Relaxed crystal structures

Rb2NaRuBr6 (C2/m), relaxed in r2SCAN+rVV10:
{"group": "C2/m", "cell": {"a": 12.507, "b": 7.348, "c": 6.817, "beta": 100.32}, "sites": [["Rb", "4i", 0.3287, 0, 0.2642], ["Na", "2a", 0, 0, 0], ["Ru", "2c", 0, 0, 0.5], ["Br", "4i", 0.1692, 0, 0.7719], ["Br", "8j", 0.0831, 0.2445, 0.3139]]}

Rb2NaRuBr6 (I4/m), relaxed in r2SCAN+rVV10:
{"group": "I4/m", "cell": {"a": 7.431, "c": 10.9}, "sites": [["Rb", "4d", 0, 0.5, 0.25], ["Na", "2b", 0, 0, 0.5], ["Ru", "2a", 0, 0, 0], ["Br", "4e", 0, 0, 0.232], ["Br", "8h", 0.1902, 0.2793, 0]]}

Rb2NaRuBr6 (P21/c), relaxed in r2SCAN+rVV10:
{"group": "P2_1/n", "cell": {"a": 7.494, "b": 7.477, "c": 10.731, "beta": 90.19}, "sites": [["Rb", "4e", 0.5098, 0.9587, 0.2502], ["Na", "2d", 0, 0, 0.5], ["Ru", "2a", 0, 0, 0], ["Br", "4e", 0.0487, -0.0099, 0.2328], ["Br", "4e", 0.7296, 0.1962, 0.0275], ["Br", "4e", 0.1951, 0.2729, 0.9793]]}

Rb3NaRuBr6 (R-3c), relaxed in r2SCAN+rVV10:
{"group": "R-3c", "cell": {"a": 12.754, "c": 14.506}, "sites": [["Rb", "18e", 0.3776, 0, 0.25], ["Na", "6a", 0, 0, 0.25], ["Ru", "6b", 0, 0, 0], ["Br", "36f", 0.1735, 0.0261, 0.1065]]}

Rb2RuBr6 (Fm-3m), relaxed in r2SCAN+rVV10:
{"group": "Fm-3m", "cell": {"a": 10.335}, "sites": [["Rb", "8c", 0.25, 0.25, 0.25], ["Ru", "4a", 0, 0, 0], ["Br", "24e", 0.2412, 0, 0]]}

RbBr (Pm-3m), relaxed in r2SCAN+rVV10:
{"group": "Pm-3m", "cell": {"a": 4.076}, "sites": [["Rb", "1a", 0, 0, 0], ["Br", "1b", 0.5, 0.5, 0.5]]}

RbBr (Pm-3m), relaxed in PBEsol:
{"group": "Pm-3m", "cell": {"a": 4.073}, "sites": [["Rb", "1a", 0, 0, 0], ["Br", "1b", 0.5, 0.5, 0.5]]}

RbBr (Fm-3m), relaxed in r2SCAN+rVV10:
{"group": "Fm-3m", "cell": {"a": 6.847}, "sites": [["Rb", "4a", 0, 0, 0], ["Br", "4b", 0.5, 0.5, 0.5]]}

RbBr (Cmcm), relaxed in r2SCAN+rVV10:
{"group": "Cmcm", "cell": {"a": 4.273, "b": 12.609, "c": 5.425}, "sites": [["Rb", "4c", 0, 0.3867, 0.25], ["Br", "4c", 0, 0.1186, 0.25]]}
